Relaxed structures from a DFT study of CH2CHCH2 adsorbed on Mo(110) precovered with 10.7 O per nm²

They can include metastable forms and reference structures, such as a clean host or a free molecule. Learned potentials proposed many of the starting structures, and made any amorphous part.

A slab (C3H5Mo64O12), relaxed in rev-vdW-DF2 with the first 32 atoms held:
84
Lattice="10.9074 0 0 -3.6358 10.2836 0 0 0 22.5" pbc="T T F"
Mo 0 0 6
Mo 2.727 0 6
Mo 5.454 0 6
Mo 8.181 0 6
Mo -0.909 2.571 6
Mo 1.818 2.571 6
Mo 4.545 2.571 6
Mo 7.272 2.571 6
Mo -1.818 5.142 6
Mo 0.909 5.142 6
Mo 3.636 5.142 6
Mo 6.363 5.142 6
Mo -2.727 7.713 6
Mo 0 7.713 6
Mo 2.727 7.713 6
Mo 5.454 7.713 6
Mo 0.909 1.285 8.226
Mo 3.636 1.285 8.226
Mo 6.363 1.285 8.226
Mo 9.089 1.285 8.226
Mo 0 3.856 8.226
Mo 2.727 3.856 8.226
Mo 5.454 3.856 8.226
Mo 8.181 3.856 8.226
Mo -0.909 6.427 8.226
Mo 1.818 6.427 8.226
Mo 4.545 6.427 8.226
Mo 7.272 6.427 8.226
Mo -1.818 8.998 8.226
Mo 0.909 8.998 8.226
Mo 3.636 8.998 8.226
Mo 6.363 8.998 8.226
Mo 6.407 5.138 10.43
Mo 2.796 7.718 10.415
Mo 5.535 7.718 10.433
Mo 8.181 0.011 10.488
Mo 1.789 2.581 10.524
Mo 4.515 2.568 10.483
Mo 7.209 2.574 10.451
Mo 9.946 2.569 10.499
Mo -1.808 5.136 10.462
Mo 0.932 5.118 10.492
Mo 3.679 5.127 10.49
Mo -2.657 7.707 10.469
Mo 0.064 7.719 10.451
Mo -3.618 10.27 10.451
Mo -0.902 10.276 10.459
Mo 1.821 10.273 10.472
Mo 9.008 1.257 12.611
Mo 4.952 6.44 12.639
Mo -0.535 6.477 12.641
Mo 2.202 6.458 12.613
Mo 0.838 1.195 12.691
Mo 3.592 1.162 12.687
Mo 7.834 3.765 12.675
Mo 7.601 6.443 12.672
Mo 1.067 8.946 12.738
Mo 3.769 8.875 12.676
Mo -1.676 8.957 12.717
Mo 6.489 8.993 12.696
Mo 6.311 1.191 12.754
Mo 4.969 3.756 12.777
Mo -0.416 3.858 12.816
Mo 2.262 3.83 12.938
O 6.298 5.067 13.646
O 9.087 5.102 13.69
O 0.902 5.287 13.725
O 3.583 5.265 13.674
O 2.169 0.311 13.91
O 4.955 0.328 13.931
O 10.262 0.373 13.889
O 7.651 2.112 13.907
O 0.848 2.791 13.937
O 3.669 2.769 13.916
O -0.336 8.036 13.925
O 7.837 8.061 13.902
C 4.96 8.149 14.58
C 2.492 8.162 14.597
H 2.512 7.083 14.848
H 4.957 7.079 14.877
C 3.732 8.872 14.856
H 5.868 8.625 14.98
H 1.61 8.62 15.06
H 3.744 9.821 15.396

A slab (C3H5Mo64O12), relaxed in rev-vdW-DF2 with the first 32 atoms held:
84
Lattice="10.9074 0 0 -3.6358 10.2836 0 0 0 22.5" pbc="T T F"
Mo 0 0 6
Mo 2.727 0 6
Mo 5.454 0 6
Mo 8.181 0 6
Mo -0.909 2.571 6
Mo 1.818 2.571 6
Mo 4.545 2.571 6
Mo 7.272 2.571 6
Mo -1.818 5.142 6
Mo 0.909 5.142 6
Mo 3.636 5.142 6
Mo 6.363 5.142 6
Mo -2.727 7.713 6
Mo 0 7.713 6
Mo 2.727 7.713 6
Mo 5.454 7.713 6
Mo 0.909 1.285 8.226
Mo 3.636 1.285 8.226
Mo 6.363 1.285 8.226
Mo 9.089 1.285 8.226
Mo 0 3.856 8.226
Mo 2.727 3.856 8.226
Mo 5.454 3.856 8.226
Mo 8.181 3.856 8.226
Mo -0.909 6.427 8.226
Mo 1.818 6.427 8.226
Mo 4.545 6.427 8.226
Mo 7.272 6.427 8.226
Mo -1.818 8.998 8.226
Mo 0.909 8.998 8.226
Mo 3.636 8.998 8.226
Mo 6.363 8.998 8.226
Mo 4.572 10.276 10.436
Mo 4.571 2.549 10.453
Mo -0.884 2.568 10.46
Mo 1.848 2.551 10.482
Mo 7.281 2.563 10.48
Mo 0.923 5.135 10.455
Mo 3.667 5.128 10.451
Mo 6.367 5.14 10.476
Mo 9.088 5.13 10.478
Mo -2.704 7.696 10.461
Mo 0.034 7.69 10.494
Mo 2.754 7.697 10.468
Mo 5.473 7.709 10.465
Mo -0.85 10.243 10.493
Mo 1.862 10.247 10.468
Mo -3.61 10.271 10.48
Mo 6.491 1.28 12.643
Mo 2.772 3.701 12.635
Mo 1.861 6.212 12.636
Mo 6.506 9.025 12.63
Mo 3.827 1.127 12.729
Mo 1.048 1.193 12.727
Mo 9.209 1.275 12.695
Mo 0.052 3.746 12.715
Mo 5.461 3.837 12.725
Mo 8.249 3.83 12.722
Mo -0.876 6.313 12.705
Mo 4.498 6.424 12.71
Mo 7.262 6.425 12.743
Mo -1.708 8.904 12.721
Mo 3.659 8.945 12.74
Mo 1.067 8.907 12.781
O 7.801 0.353 13.844
O 2.399 0.251 13.898
O 10.504 0.323 13.883
O 1.409 2.845 13.886
O 4.083 2.805 13.865
O 6.797 2.883 13.867
O 9.556 2.89 13.921
O 0.448 5.393 13.886
O 5.855 5.502 13.885
O 8.6 5.478 13.905
O -0.35 7.977 13.88
O 7.708 8.065 13.894
C 3.32 6.206 14.656
C 2.601 8.601 14.706
C 3.695 7.61 14.782
H 2.251 6.019 14.876
H 1.623 8.166 14.985
H 3.929 5.462 15.177
H 2.779 9.532 15.253
H 4.59 7.867 15.356

A slab (C3H5Mo64O12), relaxed in rev-vdW-DF2 with the first 32 atoms held:
84
Lattice="10.9074 0 0 -3.6358 10.2836 0 0 0 22.5" pbc="T T F"
Mo 0 0 6
Mo 2.727 0 6
Mo 5.454 0 6
Mo 8.181 0 6
Mo -0.909 2.571 6
Mo 1.818 2.571 6
Mo 4.545 2.571 6
Mo 7.272 2.571 6
Mo -1.818 5.142 6
Mo 0.909 5.142 6
Mo 3.636 5.142 6
Mo 6.363 5.142 6
Mo -2.727 7.713 6
Mo 0 7.713 6
Mo 2.727 7.713 6
Mo 5.454 7.713 6
Mo 0.909 1.285 8.226
Mo 3.636 1.285 8.226
Mo 6.363 1.285 8.226
Mo 9.089 1.285 8.226
Mo 0 3.856 8.226
Mo 2.727 3.856 8.226
Mo 5.454 3.856 8.226
Mo 8.181 3.856 8.226
Mo -0.909 6.427 8.226
Mo 1.818 6.427 8.226
Mo 4.545 6.427 8.226
Mo 7.272 6.427 8.226
Mo -1.818 8.998 8.226
Mo 0.909 8.998 8.226
Mo 3.636 8.998 8.226
Mo 6.363 8.998 8.226
Mo -1.763 5.14 10.445
Mo -2.659 7.709 10.45
Mo 2.789 7.715 10.412
Mo 5.537 7.714 10.427
Mo -3.627 10.274 10.445
Mo 1.795 2.58 10.515
Mo 4.52 2.585 10.537
Mo 7.223 2.587 10.457
Mo 9.944 2.574 10.506
Mo 0.949 5.12 10.477
Mo 3.697 5.133 10.484
Mo 6.421 5.119 10.466
Mo 0.066 7.721 10.451
Mo -0.9 10.272 10.461
Mo 1.827 10.276 10.464
Mo 4.549 10.275 10.454
Mo 9 1.214 12.566
Mo 2.176 6.445 12.606
Mo 4.903 6.441 12.604
Mo 7.624 6.447 12.65
Mo -0.552 6.45 12.63
Mo 3.564 1.149 12.71
Mo 6.367 1.117 12.692
Mo 0.839 1.17 12.678
Mo -1.679 8.946 12.709
Mo 1.053 8.934 12.736
Mo 3.762 8.881 12.675
Mo 6.468 8.972 12.674
Mo 7.717 3.76 12.798
Mo -0.488 3.824 12.857
Mo 2.235 3.799 12.921
Mo 4.942 3.795 12.944
O 9.02 5.07 13.681
O 3.562 5.223 13.679
O 6.252 5.249 13.683
O 0.871 5.262 13.716
O 2.151 0.291 13.919
O 4.943 0.301 13.905
O 10.233 0.371 13.853
O 6.409 2.714 13.888
O 0.816 2.763 13.917
O -0.358 8.011 13.916
O 7.81 8.052 13.88
O 3.595 2.737 13.979
C 2.473 8.134 14.583
C 4.947 8.168 14.599
H 2.502 7.056 14.841
H 4.96 7.096 14.877
C 3.702 8.86 14.864
H 1.583 8.581 15.044
H 5.842 8.657 15.007
H 3.681 9.799 15.419

A slab (C3H5Mo64O12), relaxed in rev-vdW-DF2 with the first 32 atoms held:
84
Lattice="10.9074 0 0 -3.6358 10.2836 0 0 0 22.5" pbc="T T F"
Mo 0 0 6
Mo 2.727 0 6
Mo 5.454 0 6
Mo 8.181 0 6
Mo -0.909 2.571 6
Mo 1.818 2.571 6
Mo 4.545 2.571 6
Mo 7.272 2.571 6
Mo -1.818 5.142 6
Mo 0.909 5.142 6
Mo 3.636 5.142 6
Mo 6.363 5.142 6
Mo -2.727 7.713 6
Mo 0 7.713 6
Mo 2.727 7.713 6
Mo 5.454 7.713 6
Mo 0.909 1.285 8.226
Mo 3.636 1.285 8.226
Mo 6.363 1.285 8.226
Mo 9.089 1.285 8.226
Mo 0 3.856 8.226
Mo 2.727 3.856 8.226
Mo 5.454 3.856 8.226
Mo 8.181 3.856 8.226
Mo -0.909 6.427 8.226
Mo 1.818 6.427 8.226
Mo 4.545 6.427 8.226
Mo 7.272 6.427 8.226
Mo -1.818 8.998 8.226
Mo 0.909 8.998 8.226
Mo 3.636 8.998 8.226
Mo 6.363 8.998 8.226
Mo 0.011 7.692 10.429
Mo 1.84 10.28 10.429
Mo -0.871 2.544 10.494
Mo 1.864 2.538 10.481
Mo 4.56 2.553 10.474
Mo 7.292 2.562 10.478
Mo -1.803 5.125 10.478
Mo 0.938 5.129 10.473
Mo 3.658 5.13 10.469
Mo 6.374 5.134 10.481
Mo -2.705 7.705 10.474
Mo 2.737 7.705 10.458
Mo 5.472 7.696 10.469
Mo -0.857 10.247 10.459
Mo -3.589 10.251 10.481
Mo 4.566 10.261 10.473
Mo 6.52 1.307 12.632
Mo -0.877 6.272 12.633
Mo 1.127 1.131 12.718
Mo 3.795 1.187 12.725
Mo 9.246 1.233 12.722
Mo 0.101 3.726 12.722
Mo 2.823 3.775 12.708
Mo 5.549 3.846 12.717
Mo 8.281 3.785 12.749
Mo 1.822 6.335 12.651
Mo 7.312 6.341 12.717
Mo 4.541 6.43 12.747
Mo -1.673 8.88 12.724
Mo 0.978 8.949 12.731
Mo 6.471 8.934 12.708
Mo 3.724 9.025 12.651
O 7.755 0.345 13.865
O 10.594 0.29 13.884
O 1.44 2.769 13.884
O 4.142 2.836 13.874
O 9.607 2.848 13.931
O 6.85 2.89 13.906
O 0.443 5.427 13.865
O 8.648 5.433 13.907
O 3.126 5.477 13.881
O 5.885 5.479 13.914
O 7.796 8.004 13.874
O 4.968 8.082 13.881
C 4.742 0.084 14.625
C -0.318 8.352 14.624
H 3.82 0.639 14.934
C 0.998 8.933 14.89
H -1.149 9.036 14.933
H 5.635 0.566 15.04
H -0.475 7.349 15.04
H 1.728 8.418 15.52

A slab (C3H5Mo64O12), relaxed in rev-vdW-DF2 with the first 32 atoms held:
84
Lattice="10.9074 0 0 -3.6358 10.2836 0 0 0 22.5" pbc="T T F"
Mo 0 0 6
Mo 2.727 0 6
Mo 5.454 0 6
Mo 8.181 0 6
Mo -0.909 2.571 6
Mo 1.818 2.571 6
Mo 4.545 2.571 6
Mo 7.272 2.571 6
Mo -1.818 5.142 6
Mo 0.909 5.142 6
Mo 3.636 5.142 6
Mo 6.363 5.142 6
Mo -2.727 7.713 6
Mo 0 7.713 6
Mo 2.727 7.713 6
Mo 5.454 7.713 6
Mo 0.909 1.285 8.226
Mo 3.636 1.285 8.226
Mo 6.363 1.285 8.226
Mo 9.089 1.285 8.226
Mo 0 3.856 8.226
Mo 2.727 3.856 8.226
Mo 5.454 3.856 8.226
Mo 8.181 3.856 8.226
Mo -0.909 6.427 8.226
Mo 1.818 6.427 8.226
Mo 4.545 6.427 8.226
Mo 7.272 6.427 8.226
Mo -1.818 8.998 8.226
Mo 0.909 8.998 8.226
Mo 3.636 8.998 8.226
Mo 6.363 8.998 8.226
Mo 8.158 0.048 10.44
Mo 1.837 2.489 10.44
Mo -0.898 2.559 10.42
Mo 1.835 10.238 10.443
Mo -3.62 10.257 10.426
Mo 4.593 2.526 10.507
Mo 7.267 2.601 10.475
Mo 0.928 5.077 10.454
Mo 3.685 5.111 10.513
Mo 9.085 5.139 10.457
Mo 6.355 5.157 10.544
Mo 0.021 7.65 10.461
Mo 2.751 7.688 10.461
Mo 8.177 7.71 10.458
Mo 5.438 7.753 10.505
Mo -0.882 10.212 10.452
Mo 0.994 1.238 12.643
Mo 9.189 1.362 12.597
Mo 2.846 3.482 12.646
Mo 0.107 3.785 12.65
Mo 3.776 0.886 12.683
Mo 8.328 3.913 12.693
Mo 1.901 6.069 12.665
Mo -0.835 6.343 12.729
Mo 7.344 6.549 12.696
Mo 1.02 8.646 12.662
Mo -1.772 8.917 12.712
Mo 6.309 9.147 12.705
Mo 3.579 9.37 12.686
Mo 6.307 1.725 12.81
Mo 4.42 6.832 12.82
Mo 5.3 4.304 12.972
O 5.538 0.055 13.681
O 4.405 2.581 13.736
O 3.506 5.12 13.742
O 2.747 7.714 13.689
O 2.248 0.274 13.889
O 1.342 2.798 13.883
O 6.817 3.326 13.876
O 0.472 5.341 13.912
O 8.616 5.527 13.897
O 5.837 5.99 13.944
O -0.423 7.972 13.915
O 7.636 8.21 13.895
C 5.218 9.4 14.71
C 9.688 0.303 14.79
C 9.103 1.63 14.838
H 4.145 9.614 14.905
H 10.72 0.178 15.136
H 8.082 1.697 15.228
H 9.761 2.408 15.241
H 5.542 8.509 15.259

A slab (Mo64O12), relaxed in rev-vdW-DF2 with the first 32 atoms held:
76
Lattice="10.9074 0 0 -3.6358 10.2836 0 0 0 22.5" pbc="T T F"
Mo 0 0 6
Mo 2.727 0 6
Mo 5.454 0 6
Mo 8.181 0 6
Mo -0.909 2.571 6
Mo 1.818 2.571 6
Mo 4.545 2.571 6
Mo 7.272 2.571 6
Mo -1.818 5.142 6
Mo 0.909 5.142 6
Mo 3.636 5.142 6
Mo 6.363 5.142 6
Mo -2.727 7.713 6
Mo 0 7.713 6
Mo 2.727 7.713 6
Mo 5.454 7.713 6
Mo 0.909 1.285 8.226
Mo 3.636 1.285 8.226
Mo 6.363 1.285 8.226
Mo 9.089 1.285 8.226
Mo 0 3.856 8.226
Mo 2.727 3.856 8.226
Mo 5.454 3.856 8.226
Mo 8.181 3.856 8.226
Mo -0.909 6.427 8.226
Mo 1.818 6.427 8.226
Mo 4.545 6.427 8.226
Mo 7.272 6.427 8.226
Mo -1.818 8.998 8.226
Mo 0.909 8.998 8.226
Mo 3.636 8.998 8.226
Mo 6.363 8.998 8.226
Mo 2.75 7.694 10.411
Mo 1.856 10.259 10.445
Mo -0.894 2.563 10.483
Mo 1.846 2.559 10.49
Mo 4.574 2.556 10.464
Mo 7.283 2.559 10.49
Mo -1.81 5.135 10.488
Mo 0.931 5.138 10.473
Mo 3.665 5.138 10.457
Mo 6.39 5.124 10.46
Mo -2.701 7.693 10.476
Mo 0.037 7.701 10.488
Mo 5.471 7.692 10.469
Mo -3.618 10.269 10.483
Mo -0.864 10.26 10.481
Mo 4.56 10.259 10.464
Mo 4.534 6.445 12.584
Mo 1.059 8.874 12.645
Mo 3.816 1.144 12.723
Mo 1.036 1.191 12.727
Mo 6.472 1.274 12.659
Mo 9.199 1.281 12.725
Mo 2.764 3.743 12.65
Mo 0.05 3.753 12.737
Mo 8.239 3.834 12.739
Mo 5.444 3.855 12.741
Mo -0.854 6.305 12.731
Mo 1.9 6.27 12.664
Mo -1.705 8.909 12.732
Mo 3.691 8.994 12.668
Mo 6.496 9.025 12.656
Mo 7.276 6.442 12.754
O -0.279 7.99 13.844
O 2.4 0.254 13.889
O 7.75 0.263 13.861
O 10.5 0.328 13.9
O 1.412 2.84 13.885
O 4.074 2.812 13.861
O 6.779 2.879 13.873
O 9.551 2.898 13.943
O 0.553 5.41 13.888
O 8.608 5.489 13.919
O 5.774 5.553 13.862
O 7.728 8.073 13.902
